Relaxed surfaces of C3Zr4Au2 (P-3m1)

Miller indices refer to the conventional cell with roughly a = 3.4 Å, c = 14.3 Å. A slab's termination, or an adsorbate's site, needn't be the most stable one. Unless it was free, the lattice is the bulk crystal's, which may come from another functional.

A (0001) slab with F added as an adsorbate (Au8C12FZr16), relaxed in r2SCAN with the first 20 atoms held:
37
Lattice="6.7346 0 0 -3.3673 5.8323 0 0 0 27.1455" pbc="T T F"
Au 1.684 0.972 6.293
Au 5.051 0.972 6.293
Au 0 3.888 6.293
Au 3.367 3.888 6.293
Zr 0 0 8.402
Zr 3.367 0 8.402
Zr -1.684 2.916 8.402
Zr 1.684 2.916 8.402
C 0 1.944 9.539
C 3.367 1.944 9.539
C -1.684 4.86 9.539
C 1.684 4.86 9.539
Zr 1.684 0.972 11.026
Zr 5.051 0.972 11.026
Zr 0 3.888 11.026
Zr 3.367 3.888 11.026
C 0 0 12.323
C 3.367 0 12.323
C -1.684 2.916 12.323
C 1.684 2.916 12.323
Zr -0.004 1.947 13.623
Zr 3.372 1.947 13.623
Zr -1.684 4.855 13.623
Zr 1.684 4.86 13.615
C 1.684 0.972 15.096
C 5.051 0.972 15.109
C 0 3.888 15.109
C 3.367 3.888 15.109
Zr 1.683 2.919 16.239
Zr 0.002 5.831 16.239
Zr 3.365 5.831 16.24
Zr -1.683 2.916 16.321
Au 0.078 1.9 18.345
Au 3.291 1.9 18.345
Au 1.683 4.86 18.338
Au -1.683 4.95 18.345
F 1.682 0.971 19.896

A (0001) slab with F added as an adsorbate (Au8C12FZr16), relaxed in r2SCAN with the first 20 atoms held:
37
Lattice="6.7346 0 0 -3.3673 5.8323 0 0 0 27.1455" pbc="T T F"
Au 1.684 0.972 6.293
Au 5.051 0.972 6.293
Au 0 3.888 6.293
Au 3.367 3.888 6.293
Zr 0 0 8.402
Zr 3.367 0 8.402
Zr -1.684 2.916 8.402
Zr 1.684 2.916 8.402
C 0 1.944 9.539
C 3.367 1.944 9.539
C -1.684 4.86 9.539
C 1.684 4.86 9.539
Zr 1.684 0.972 11.026
Zr 5.051 0.972 11.026
Zr 0 3.888 11.026
Zr 3.367 3.888 11.026
C 0 0 12.323
C 3.367 0 12.323
C -1.684 2.916 12.323
C 1.684 2.916 12.323
Zr 0 1.948 13.616
Zr 3.367 1.944 13.632
Zr -1.68 4.858 13.616
Zr 1.68 4.858 13.616
C 1.691 0.976 15.106
C 5.044 0.976 15.106
C 0 3.888 15.106
C 3.367 3.88 15.106
Zr 0 0 16.202
Zr -1.666 2.926 16.275
Zr 1.666 2.926 16.275
Zr 0 5.812 16.275
Au 0 1.822 18.337
Au -1.789 4.921 18.337
Au 1.789 4.921 18.337
Au 3.367 1.944 18.359
F 0 0 19.949

A (0001) slab with F added as an adsorbate (Au8C12FZr16), relaxed in r2SCAN with the first 20 atoms held:
37
Lattice="6.7346 0 0 -3.3673 5.8323 0 0 0 27.1455" pbc="T T F"
Au 1.684 0.972 6.293
Au 5.051 0.972 6.293
Au 0 3.888 6.293
Au 3.367 3.888 6.293
Zr 0 0 8.402
Zr 3.367 0 8.402
Zr -1.684 2.916 8.402
Zr 1.684 2.916 8.402
C 0 1.944 9.539
C 3.367 1.944 9.539
C -1.684 4.86 9.539
C 1.684 4.86 9.539
Zr 1.684 0.972 11.026
Zr 5.051 0.972 11.026
Zr 0 3.888 11.026
Zr 3.367 3.888 11.026
C 0 0 12.323
C 3.367 0 12.323
C -1.684 2.916 12.323
C 1.684 2.916 12.323
Zr 0 1.944 13.613
Zr 3.367 1.946 13.623
Zr -1.685 4.859 13.623
Zr 1.685 4.859 13.623
C 1.687 0.97 15.101
C 5.048 0.97 15.101
C 0 3.892 15.101
C 3.367 3.888 15.116
Zr 3.367 0 16.245
Zr 0 0.025 16.262
Zr -1.662 2.904 16.262
Zr 1.662 2.904 16.262
Au 0 1.944 18.346
Au 3.367 1.939 18.349
Au -1.679 4.863 18.349
Au 1.679 4.863 18.349
F 0 1.944 20.383
